Relaxed surfaces of K3Ir2Zn7 (I4/mmm)

Miller indices refer to the conventional cell with roughly a = 4.9 Å, c = 26.8 Å. A slab's termination, or an adsorbate's site, needn't be the most stable one. Unless it was free, the lattice is the bulk crystal's, which may come from another functional.

A (001) slab (2 Ir, 3 K and 7 Zn atoms), relaxed in r2SCAN+rVV10:
12
Lattice="4.8503 0 0 0 4.8503 0 0 0 25.1242" pbc="T T F"
K 2.425 2.425 7.739
Zn 0 0 7.793
Ir 0 0 10.16
Zn 2.425 0 10.186
Zn 0 2.425 10.186
Zn 0 0 12.562
K 2.425 2.425 12.562
Zn 2.425 0 14.938
Zn 0 2.425 14.938
Ir 0 0 14.964
Zn 0 0 17.332
K 2.425 2.425 17.385

A (101) slab (12 Ir, 18 K and 42 Zn atoms), relaxed in r2SCAN+rVV10 with the first 30 atoms held:
72
Lattice="9.7005 0 0 -2.4251 13.3336 0 0 0 29.8681" pbc="T T F"
Zn 0 10.125 12.119
Zn 4.85 10.125 12.119
K 2.425 12.451 12.549
K 7.275 12.451 12.549
Zn 2.425 1.444 12.98
Zn 7.275 1.444 12.98
K 0 3.797 13.415
K 4.85 3.797 13.415
Zn 0 7.308 14.064
Zn 4.85 7.308 14.064
Ir 0 9.644 14.496
Ir 4.85 9.644 14.496
Zn 2.425 9.684 14.504
Zn 7.275 9.684 14.504
Zn 0 12.01 14.934
Zn 4.85 12.01 14.934
Zn 0 1.003 15.364
Ir 2.425 1.043 15.372
Zn 4.85 1.003 15.364
Ir 7.275 1.043 15.372
Zn 2.425 3.379 15.804
Zn 7.275 3.379 15.804
K 2.425 6.89 16.453
K 7.275 6.89 16.453
Zn 0 9.243 16.888
Zn 4.85 9.243 16.888
K 2.425 11.569 17.319
K 7.275 11.569 17.319
Zn 2.425 0.562 17.749
Zn 7.275 0.562 17.749
K 7.239 13.188 7.988
Zn 3.554 1.689 8.439
Zn 6.127 1.719 8.458
K -0.009 4.443 8.726
K 4.866 4.876 8.78
Zn 0 8.318 9.008
Zn 4.953 8.487 9.009
Zn 2.903 10.758 9.595
Zn 7.758 10.445 9.724
Ir 0.472 10.519 9.838
Ir 5.332 10.677 9.868
Zn 0.245 12.895 10.043
Zn 4.704 12.977 10.115
Ir 2.402 1.907 10.586
Ir 7.267 1.999 10.605
Zn -0.016 1.878 10.701
Zn 4.834 1.903 10.823
Zn 2.437 4.235 11.112
Zn 7.276 4.316 11.153
K 2.4 7.873 11.494
K 7.247 7.797 11.618
K 4.879 2.89 18.25
K 0.025 2.814 18.374
Zn 4.85 6.371 18.715
Zn -0.012 6.452 18.756
Zn 7.292 8.784 19.045
Zn 2.441 8.809 19.167
Ir 4.859 8.688 19.263
Ir 0.024 8.78 19.282
Zn 4.997 11.043 19.753
Zn -0.245 11.126 19.825
Ir 6.793 0.01 20
Ir 1.953 0.168 20.03
Zn 4.368 0.242 20.144
Zn 6.797 13.262 20.273
Zn 7.172 2.2 20.859
Zn 2.426 2.369 20.861
K 7.259 5.811 21.088
K 2.434 6.244 21.142
Zn -1.129 8.998 21.429
Zn 5.999 8.968 21.411
K 2.461 10.832 21.88

A (101) slab (6 Ir, 9 K and 21 Zn atoms), relaxed in r2SCAN+rVV10 with the first 14 atoms held:
36
Lattice="4.8503 0 0 -2.4251 13.3336 0 0 0 29.4377" pbc="T T F"
Zn 0 10.125 12.119
K 2.425 12.451 12.549
Zn 2.425 1.444 12.98
K 0 3.797 13.415
Zn 0 7.308 14.064
Ir 0 9.644 14.496
Zn 2.425 9.684 14.504
Zn 0 12.01 14.934
Zn 0 1.003 15.364
Ir 2.425 1.043 15.372
Zn 2.425 3.379 15.804
K 2.425 6.89 16.453
Zn 0 9.243 16.888
K 2.425 11.569 17.319
K 2.425 12.739 7.663
Zn 2.425 1.924 8.274
K 0 4.659 8.781
Zn 0 8.396 9.136
Zn 2.425 10.443 9.821
Ir 0 10.691 9.816
Zn 0 13.071 10.14
Zn 0 1.895 10.593
Ir 2.425 2.104 10.65
Zn 2.425 4.42 11.225
K 2.425 7.795 11.675
Zn 2.425 0.497 17.708
K 0 2.701 18.332
Zn 0 6.216 18.659
Ir 0 8.549 19.2
Zn 2.425 8.82 19.305
Zn 0 10.922 19.743
Ir 0 13.312 20.001
Zn 2.425 13.201 20.235
Zn 2.425 2.242 20.782
K 2.425 6.022 21.116
Zn 0 8.722 21.569

A (112) slab (8 Ir, 12 K and 28 Zn atoms), relaxed in r2SCAN+rVV10 with the first 16 atoms held:
48
Lattice="6.8593 0 0 0 13.5524 0 0 0 27.9344" pbc="T T F"
Ir 3.43 9.489 11.699
K 0 11.816 12.308
Zn 3.43 11.816 12.308
Ir 3.43 0.592 12.917
Zn 1.715 9.094 13.368
Zn 5.144 9.094 13.368
K 0 2.868 13.512
Zn 3.43 2.891 13.518
Zn 0 6.322 14.416
K 3.43 6.345 14.422
Zn 1.715 0.119 14.566
Zn 5.144 0.119 14.566
Ir 0 8.621 15.017
Zn 0 10.949 15.626
K 3.43 10.949 15.626
Ir 0 13.276 16.235
K 3.43 8.401 7.709
Zn 0 7.914 8.137
Zn 2.138 1.527 8.433
Zn 4.722 1.527 8.433
Ir 0 10.285 8.512
Zn 0 12.709 8.796
K 3.43 12.072 8.929
Zn 0 3.786 9.12
Ir 0 1.439 9.57
Zn 1.513 9.702 10.237
Zn 5.346 9.702 10.237
K 3.43 3.897 10.313
Zn 3.43 7.221 11.018
Zn 1.747 0.978 11.221
Zn 5.113 0.978 11.221
K 0 6.81 11.255
K 3.43 2.403 16.679
Zn 1.683 8.235 16.714
Zn 5.176 8.235 16.714
Zn 0 1.992 16.917
K 0 5.315 17.621
Zn 1.917 13.063 17.698
Zn 4.943 13.063 17.698
Ir 3.43 7.774 18.364
Zn 3.43 5.426 18.815
K 0 10.693 19.006
Zn 3.43 10.056 19.138
Ir 3.43 12.48 19.422
Zn 1.292 7.686 19.501
Zn 5.567 7.686 19.501
Zn 3.43 1.299 19.797
K 0 0.811 20.225

A (318) slab (16 Ir, 24 K and 56 Zn atoms), relaxed in r2SCAN+rVV10 with the first 44 atoms held:
96
Lattice="15.1893 0 0 -4.6463 14.6172 0 0 0 29.3381" pbc="T T F"
Ir 9.522 14.293 12.216
Zn 6.565 6.11 12.277
Zn 4.242 13.419 12.277
K 10.543 1.742 12.585
Zn 8.22 9.05 12.585
Zn 12.198 4.682 12.893
Zn 9.875 11.991 12.893
Ir 6.917 3.808 12.955
Zn 1.03 0.327 13.223
K -1.313 7.63 13.213
K 3.338 5.889 13.347
Zn 0.994 13.191 13.337
Ir 10.297 9.711 13.605
Zn 7.339 1.528 13.666
Zn 5.016 8.837 13.666
Zn 8.994 4.468 13.974
K 6.671 11.777 13.974
Zn 12.972 0.1 14.283
Zn 10.649 7.409 14.283
Ir 3.045 13.843 14.344
K -0.539 3.048 14.602
Zn -2.842 10.363 14.612
K 4.112 1.307 14.736
Zn 1.769 8.609 14.726
Ir 11.071 5.129 14.994
Zn 5.79 4.255 15.056
Zn 3.467 11.563 15.056
K 7.445 7.195 15.364
Zn 5.122 14.503 15.364
Zn 11.424 2.827 15.672
Ir 3.82 9.261 15.733
Zn 9.1 10.135 15.672
Zn 13.122 5.781 16.001
K 10.779 13.083 15.991
Zn 2.543 4.027 16.115
K 0.24 11.342 16.125
Ir 11.846 0.547 16.383
Zn 4.242 6.981 16.445
Zn 1.918 14.29 16.445
K 8.22 2.613 16.753
Zn 5.897 9.921 16.753
Ir 4.594 4.679 17.122
Zn 9.875 5.553 17.061
Zn 7.552 12.862 17.061
Zn 7.867 2.751 7.988
Zn 3.773 12.106 8.814
K 5.569 5.036 9.233
Zn 6.39 8.485 9.205
Ir 9.839 3.082 9.289
Zn 10.07 0.716 9.475
K 8.65 11.122 9.843
Zn 10.454 14.198 10.038
Zn 11.987 3.768 10.176
K 6.769 0.343 10.334
K 9.237 6.277 10.279
Ir 5.399 13.03 10.276
K 1.627 2.656 10.488
Zn 12.567 6.441 10.71
Zn 3.852 7.625 10.814
Zn 5.578 10.698 10.921
Zn 8.267 3.314 11.034
Zn 0.811 5.975 10.994
Zn 7.469 13.991 10.989
Ir -1.203 4.546 11.284
Zn 13.761 2.054 11.536
Ir 6.065 8.375 11.549
Zn 11.224 8.483 11.724
K -2.239 12.143 11.764
Zn 4.95 3.026 11.865
K 2.47 10.513 11.906
K 11.646 8.459 17.432
Zn 13.813 1.329 17.473
K 1.166 6.828 17.574
Zn 2.892 10.489 17.614
Zn 5.002 2.3 17.802
Ir 8.052 10.597 17.789
Ir 0.13 14.426 18.054
Zn 10.496 1.041 18.304
Zn 6.647 4.98 18.349
Zn -1.884 12.997 18.344
Zn 8.539 8.274 18.417
Zn 10.264 11.347 18.524
Zn 1.55 12.531 18.628
K 1.947 1.699 18.85
K 11.994 4.012 19.004
Ir 8.718 5.942 19.062
K 4.88 12.695 19.059
Zn 6.776 0.587 19.162
Zn 3.662 4.774 19.3
K 5.466 7.85 19.495
Zn 8.693 3.639 19.863
Ir 8.924 1.273 20.049
Zn 7.726 10.487 20.133
K 8.547 13.936 20.105
Zn 10.343 6.866 20.524
Zn 10.896 1.604 21.35

A (215) slab (12 Ir, 18 K and 42 Zn atoms), relaxed in r2SCAN+rVV10 with the first 31 atoms held:
72
Lattice="10.8455 0 0 -5.4228 14.1884 0 0 0 29.2375" pbc="T T F"
K 3.254 12.278 12.429
Ir 1.085 0.678 12.532
Zn 6.507 0.715 12.516
K 4.338 3.316 12.614
Zn 2.169 5.917 12.712
Ir 7.592 5.954 12.697
K 0 8.542 12.8
Zn -4.338 12.671 13.44
Zn 9.761 1.13 13.519
Zn 7.592 3.731 13.617
Zn 5.423 6.331 13.715
Zn 3.254 8.979 13.793
K -1.085 13.107 14.433
Zn 2.169 1.544 14.521
Ir 7.592 1.507 14.536
K 0 4.145 14.619
Zn -2.169 6.746 14.717
Ir 3.254 6.783 14.701
K 6.507 9.371 14.804
Zn 2.169 13.5 15.444
Zn 5.423 1.959 15.523
Zn 3.254 4.56 15.621
Zn 1.085 7.16 15.719
Zn -1.085 9.808 15.798
K 5.423 13.936 16.437
Ir 3.254 2.336 16.541
Zn 8.676 2.373 16.525
K 6.507 4.974 16.623
Ir -1.085 7.612 16.706
Zn 4.338 7.575 16.721
K 2.169 10.2 16.809
Zn 5.384 5.771 7.97
Zn 0.669 4.898 8.375
K 2.415 1.827 8.736
K -2.249 6.798 8.836
Ir 5.315 3.73 9.219
Zn 5.466 1.407 9.92
Zn 3.304 4.816 9.865
Zn 0.995 7.595 10
K 8.564 3.048 10.138
Zn 2.304 13.989 10.061
Zn 0.59 11.033 10.42
K -2.895 11.522 10.494
Ir 1.055 5.252 10.686
K 4.257 7.953 10.726
Zn 10.252 0.299 10.811
Zn 6.216 5.157 10.882
Ir 0.092 13.407 10.901
Zn 0.991 2.96 11.622
Zn 3.36 0.22 11.661
Zn -1.063 5.575 11.804
Zn 7.52 8.135 11.752
Zn 1.041 2.686 17.428
Zn 3.302 0.179 17.555
Zn 7.54 7.948 17.697
Zn -1.122 5.413 17.782
Zn 4.565 3.166 18.377
Ir 5.363 8.947 18.39
K 6.633 0.49 18.493
Ir -1.074 3.072 18.549
Zn 0.548 8.042 18.454
Zn 4.869 11.33 18.758
K 2.286 5.346 18.887
K -2.456 10.809 18.904
Zn 3.121 8.507 19.202
Zn 9.88 0.762 19.274
Zn 5.555 6.753 19.357
Zn 7.611 3.75 19.488
Ir 5.433 4.458 20.146
K 2.213 1.772 20.485
Zn -0.622 4.003 20.686
Zn 5.617 2.362 21.28

A (215) slab (18 Ir, 27 K and 63 Zn atoms), relaxed in r2SCAN+rVV10 with the first 29 atoms held:
108
Lattice="10.8455 0 0 -5.4228 14.1884 0 0 0 35.2508" pbc="T T F"
Zn 2.169 13.5 15.444
Zn 5.423 1.959 15.523
Zn 3.254 4.56 15.621
Zn 1.085 7.16 15.719
Zn -1.085 9.808 15.798
K 5.423 13.936 16.437
Ir 3.254 2.336 16.541
Zn 8.676 2.373 16.525
K 6.507 4.974 16.623
Ir -1.085 7.612 16.706
Zn 4.338 7.575 16.721
K 2.169 10.2 16.809
Zn 3.254 0.141 17.449
Zn 1.085 2.788 17.527
Zn -1.085 5.389 17.625
Zn 7.592 7.989 17.723
Zn 5.423 10.637 17.802
K 6.507 0.577 18.442
Ir -1.085 3.165 18.545
Zn 4.338 3.202 18.53
K 2.169 5.803 18.628
Zn 0 8.404 18.726
Ir 5.423 8.441 18.71
K -2.169 11.03 18.813
Zn 9.761 0.97 19.453
Zn 7.592 3.617 19.532
Zn 5.423 6.218 19.63
Zn 3.254 8.819 19.728
Zn 1.085 11.466 19.807
Zn 6.096 4.958 8.086
Zn 0.834 4.698 8.446
K 2.421 1.577 8.92
K -1.806 6.865 8.969
Ir 5.199 3.317 9.568
K 4.333 7.664 9.6
K 8.515 2.754 9.987
Zn 3.248 4.608 10.09
Zn 5.534 0.957 10.167
K -2.769 11.298 10.426
Zn 2.399 13.407 10.379
Ir 1.028 5.45 10.693
Zn 1.302 7.894 10.733
Zn 0.893 10.578 10.944
Zn 4.829 14.153 10.903
Zn 6.2 4.976 10.968
Ir 0.17 12.936 11.184
Zn 0.925 3.143 11.578
Zn 7.059 7.995 11.567
Zn -1.981 14.145 11.714
Zn -1.118 5.387 11.834
Ir 1.177 0.819 12.325
Zn 6.644 0.328 12.677
K 4.379 3.031 12.738
Zn 2.321 5.864 12.673
Ir 7.562 5.971 12.725
K -0.67 8.54 12.971
Zn 2.768 8.465 13.01
K 3.388 11.766 12.958
Zn 9.771 1.258 13.33
Zn -4.215 12.837 13.318
Zn 7.737 3.661 13.431
Zn 5.282 6.359 13.474
Zn 2.178 1.483 14.486
Ir 7.637 1.513 14.53
K -0.981 12.926 14.521
K 0.062 4.146 14.693
Ir 3.246 6.804 14.705
K 6.379 9.274 14.727
Zn -2.247 6.619 14.819
K 2.336 1.794 20.486
Ir 5.43 3.949 20.555
Zn 6.585 9.458 20.603
Zn -0.23 3.973 20.674
K -2.169 6.695 20.661
Ir 1.044 9.265 20.72
K 4.232 12.031 20.668
Zn 1.171 7.037 21.641
Zn 3.436 4.769 21.653
Zn -1.111 9.721 21.801
Zn 6.628 2.318 21.925
Zn -3.567 12.638 22.008
K -0.312 13.373 21.989
Ir 1.153 4.784 22.519
Zn 6.288 5.105 22.499
Zn 1.936 10.594 22.522
K 4.559 8.184 22.556
Ir -3.337 10.354 22.676
K -0.112 1.386 23.115
Zn -1.083 5.111 23.436
Zn 7.749 0.478 23.586
Zn 7.722 8.1 23.609
Zn 5.379 11.362 23.608
Zn 2.583 6.22 23.913
Ir 3.027 12.299 23.865
Zn 7.765 3.307 24.077
Zn -1.626 11.134 24.199
Ir 7.587 5.759 24.406
K 4.385 3.176 24.575
Zn 0.788 11.906 24.668
K 0.141 8.217 24.836
Zn 1.144 4.139 24.852
Zn 3.199 10.045 24.871
Zn 5.345 6.408 25.23
Ir 3.349 7.678 25.623
Zn 7.724 7.328 26.232
Zn 2.382 5.645 26.502
K 3.941 12.864 26.692
K -1.438 4.514 26.955

A (323) slab (16 Ir, 24 K and 56 Zn atoms), relaxed in r2SCAN+rVV10 with the first 37 atoms held:
96
Lattice="15.1893 0 0 -6.671 15.273 0 0 0 26.619" pbc="T T F"
K 9.533 1.614 11.405
K 7.98 6.332 11.523
Zn 5.421 11.61 11.464
Zn 3.204 2.834 11.824
Zn 0.668 8.099 11.769
Ir 7.498 10.451 11.83
Zn 11.061 4.613 12.066
K 6.97 14.596 12.129
Zn 9.549 9.307 12.191
Ir 13.112 3.469 12.427
Zn 2.217 11.086 12.433
Zn 4.753 5.821 12.488
K -2.559 7.588 12.734
Zn 0 2.31 12.793
K -4.112 12.306 12.852
Zn 3.766 14.073 13.098
Ir 2.077 1.152 13.159
Zn 6.301 8.808 13.153
Zn -1.03 10.587 13.396
Zn 4.128 0.008 13.521
K 1.549 5.297 13.458
Zn 11.986 1.787 13.763
Ir 1.021 9.443 13.757
Zn 7.85 11.795 13.818
Zn 3.098 8.284 14.123
K 0.539 13.562 14.064
K 5.656 3.006 14.182
Zn -1.655 4.774 14.428
Ir 5.174 7.126 14.489
Zn -5.79 14.782 14.483
Zn 8.738 1.288 14.725
K 4.646 11.271 14.788
Zn 7.225 5.982 14.85
Ir 10.789 0.144 15.087
Zn 2.429 2.496 15.148
Zn -0.106 7.761 15.093
K 10.307 4.263 15.393
Zn -0.015 6.061 7.545
Zn 9.708 0.725 8.323
Zn 2.582 0.489 8.587
Ir 12.117 0.893 8.581
K 11.754 4.397 8.554
K 10.118 10.091 8.829
Zn 7.381 14.75 8.822
Zn 3.656 2.765 9.017
Zn 1.426 8.81 8.952
Ir -5.561 13.945 9.221
K 0.296 2.715 9.254
Zn -1.93 7.845 9.351
Zn 2.639 11.098 9.461
Zn 5.492 6.519 9.574
Zn -3.372 13.059 9.558
Zn 1.995 14.094 9.628
Zn 4.744 14.186 9.736
Zn 2.366 5.707 9.753
Ir 0.223 6.855 9.763
Zn 6.732 8.867 10.149
Zn 6.508 3.595 10.174
K -0.523 11.174 10.174
K 5.547 0.32 10.335
Zn 8.308 12.256 10.41
Ir 4.355 4.554 10.474
Zn 12.606 1.994 10.606
Zn -0.96 5.183 11.111
K 3.759 8.603 11.087
Ir 3.327 12.743 11.095
Zn -5.007 15.17 11.166
Zn 6.264 14.256 15.42
Zn 1.153 10.903 15.646
Zn 3.987 5.408 15.731
K 8.938 9.189 15.696
Ir 8.38 13.034 15.818
Zn -4.395 12.627 16.145
K -0.371 1.774 16.332
Zn 11.809 7.169 16.313
Zn 5.475 8.729 16.277
Zn 2.694 13.79 16.269
Ir -1.283 6.063 16.384
Zn -1.685 12.895 16.456
Zn 11.635 1.729 16.706
Zn 6.896 11.466 17.009
Ir 2.769 3.855 17.054
Ir 0.703 12.67 17.165
Zn 12.857 4.067 17.257
Zn 0.654 4.995 17.299
K 3.074 0.31 17.468
Zn 4.973 3.095 17.531
K 2.401 7.974 17.477
K -1.459 9.776 17.471
Zn 2.788 11.484 17.711
K 7.473 0.612 17.856
Ir 4.972 10.359 17.94
Zn 8.729 13.521 18.107
K 6.123 6.188 18.303
K 5.166 13.691 18.644
Zn 6.881 9.489 19.09

A (114) slab (8 Ir, 12 K and 28 Zn atoms), relaxed in r2SCAN+rVV10 with the first 24 atoms held:
48
Lattice="6.8593 0 0 3.4296 14.7971 0 0 0 29.9091" pbc="T T F"
Ir 3.43 4.716 12.32
K 3.43 12.654 12.602
Zn 6.859 12.675 12.613
Zn 5.144 9.739 13.012
Zn 8.574 9.739 13.012
Zn 3.43 6.848 13.435
K 6.859 6.848 13.435
Zn 1.715 3.957 13.858
Zn 5.144 3.957 13.858
K 3.43 1.042 14.268
Zn 6.859 1.021 14.257
Ir 3.43 8.98 14.55
Ir 6.859 3.126 15.359
K 6.859 11.064 15.641
Zn 3.43 11.085 15.652
Zn 5.144 8.149 16.051
Zn 8.574 8.149 16.051
K 3.43 5.258 16.474
Zn 6.859 5.258 16.474
Zn 1.715 2.367 16.897
Zn 5.144 2.367 16.897
K 3.43 14.249 17.307
Zn 6.859 14.228 17.296
Ir 6.859 7.39 17.589
Zn 6.861 4.74 7.597
K 3.431 3.866 8.277
Zn 2.146 6.968 8.369
Zn 4.716 6.968 8.369
Ir 6.86 6.347 9.325
Zn 6.865 8.613 10.101
K 3.434 9.397 10.242
Zn 1.83 5.724 10.825
Zn 5.032 5.719 10.824
K 6.865 2.917 11.124
Zn 3.438 2.544 11.367
Ir 6.859 10.523 11.571
Ir 3.43 1.583 18.338
Zn 6.851 9.561 18.542
K 3.424 9.189 18.786
Zn 1.599 6.382 19.084
Zn 5.257 6.387 19.085
K 6.855 2.709 19.667
Zn 3.424 3.493 19.808
Ir 3.429 5.759 20.584
Zn 1.284 5.138 21.54
Zn 5.573 5.138 21.54
K 6.858 8.24 21.632
Zn 3.428 7.366 22.312

A (213) slab (10 Ir, 15 K and 35 Zn atoms), relaxed in r2SCAN+rVV10 with the first 21 atoms held:
60
Lattice="10.8455 0 0 -1.0845 13.5089 0 0 0 26.2846" pbc="T T F"
Zn 3.254 3.864 11.52
Ir 4.338 12.48 11.617
Zn 9.761 12.519 11.607
Zn 1.085 6.47 11.99
K 8.676 1.567 12.09
Zn 4.338 10.174 12.189
Zn 6.507 4.125 12.572
Ir 1.085 4.164 12.563
Zn 2.169 12.78 12.659
K 4.338 6.708 13.049
Zn 1.085 1.829 13.142
K 7.592 10.458 13.236
Zn 9.761 4.386 13.625
Ir 0 13.002 13.722
Zn 5.423 13.041 13.712
Zn 7.592 6.992 14.096
K 4.338 2.09 14.195
Zn 0 10.696 14.294
Zn 2.169 4.647 14.678
Ir 7.592 4.686 14.668
Zn 8.676 13.302 14.765
Zn 9.24 5.114 7.772
K 6.797 0.676 8.023
Zn 4.77 3.574 8.187
Ir 9.766 2.912 8.582
Zn 9.943 0.497 8.733
K 1.746 5.421 8.706
Zn 9.223 9.56 8.976
K 5.694 9.558 9.058
Zn 0.203 11.975 9.084
Zn 7.685 3.51 9.559
Ir 8.693 11.795 9.607
K 2.061 1.568 9.719
Zn 5.264 5.974 9.815
Zn 2.638 12.217 9.908
Ir 5.428 3.66 10.463
Zn -0.291 3.705 10.655
Zn 6.566 12.242 10.698
K 8.565 6.484 10.928
Zn 5.347 1.315 11.059
K 0.994 9.761 11.308
K -0.001 7.423 14.928
K 3.384 10.812 15.277
Zn 7.549 2.396 15.467
Zn 1.321 13.443 15.671
Ir 6.504 13.498 15.815
Zn 5.507 4.6 15.909
Zn 9.283 4.964 16.373
K 0.227 2.167 16.562
Zn 6.55 11.225 16.586
Ir 3.267 5.239 16.682
Zn 2.843 7.591 16.843
Zn 5.413 0.319 16.878
Zn 0.892 5.258 17.142
K 6.302 7.431 17.305
Zn 3.531 2.959 17.41
K -0.869 11.806 17.567
Ir 3.229 0.583 17.775
Zn 8.107 0.569 18.055
Zn 2.62 11.805 18.351

A (321) slab (16 Ir, 24 K and 56 Zn atoms), relaxed in r2SCAN+rVV10 with the first 37 atoms held:
96
Lattice="13.5524 0 0 -4.3396 16.9408 0 0 0 26.8581" pbc="T T F"
Zn 6.322 8.563 11.444
Zn 10.829 0.691 11.568
Ir 8.621 9.152 11.566
Zn 10.949 9.748 11.689
Zn 1.855 1.864 11.81
Ir -0.276 10.344 11.812
Zn 2.023 10.933 11.934
K 5.477 11.818 12.117
Zn 9.962 3.94 12.24
K 10.081 12.997 12.361
Zn 0.987 5.113 12.482
K 1.132 14.177 12.605
Zn 4.586 15.061 12.788
Zn 9.094 7.19 12.911
Ir 6.885 15.65 12.909
Zn 9.213 16.247 13.033
Zn 0.119 8.362 13.154
Ir -2.012 16.843 13.156
Zn 4.626 0.491 13.278
K 8.081 1.376 13.461
Zn 8.226 10.439 13.583
K 12.684 2.555 13.704
Zn -0.749 11.612 13.826
K 3.736 3.734 13.948
Zn 7.19 4.619 14.131
Ir 9.489 5.208 14.253
Zn 7.358 13.688 14.255
Zn 11.816 5.804 14.376
Ir 0.592 6.401 14.499
Zn -1.617 14.861 14.497
Zn 2.891 6.989 14.621
K 6.345 7.874 14.804
Zn 6.49 16.938 14.927
K 10.949 9.054 15.048
Zn 1.855 1.17 15.169
K 2 10.233 15.292
Zn 5.454 11.118 15.474
Zn 10.554 1.941 7.99
Zn -1.704 16.537 8.482
K 1.616 11.666 8.575
Zn 5.596 11.96 8.813
Zn 1.848 2.018 8.939
Ir 7.699 13.114 9.008
Zn 10.112 13.209 8.992
Ir -1.281 14.279 9.225
Zn 0.977 15.055 9.163
K 4.75 15.504 9.227
Zn 9.774 4.912 9.401
K 8.788 16.545 9.434
Zn 3.546 4.632 9.717
Zn 0.909 6.108 9.66
Zn -0.818 3.347 9.853
Zn 9.073 7.433 9.925
K 4.837 1.401 10.08
Zn 8.179 1.954 10.098
Zn 8.255 11.06 10.107
Ir 10.432 2.715 10.227
Zn 0.256 8.596 10.223
Zn -1.089 12.115 10.361
Ir 1.439 3.864 10.454
K 6.84 5.191 10.865
Zn 7.316 14.215 11.048
Zn -1.615 15.603 11.151
K 11.792 6.424 11.273
K 3.112 7.686 11.421
Zn 10.042 3.22 15.513
Zn 10.017 12.471 15.645
Zn 1.144 4.394 15.737
Ir 7.753 11.684 15.655
Ir -1.166 12.867 15.848
Zn 1.086 13.656 15.912
K 4.367 14.321 16.063
Zn 8.799 6.449 16.184
Zn -0.087 7.74 16.381
K 4.753 0.295 16.766
Ir 10.962 1.41 16.848
Zn 7.941 9.583 16.879
Zn 8.661 0.763 16.985
Ir 2.123 2.66 17.024
K -3.529 15.746 17.024
Zn -0.246 2.089 17.094
Zn -0.798 10.793 17.103
Zn 7.408 13.586 17.082
Zn 4.15 4.002 17.165
Zn 5.634 6.065 17.426
Zn 6.859 16.052 17.529
K 11.784 5.126 17.698
Ir 7.582 7.449 17.952
K 7.904 3.862 18.123
Zn -0.837 13.679 18.059
Zn 9.954 7.98 18.22
Ir -1.238 8.713 18.206
K 2.033 6.069 18.465
K 4.981 9.537 18.533
Zn 1.062 9.307 18.652
K 10.029 11.314 18.84
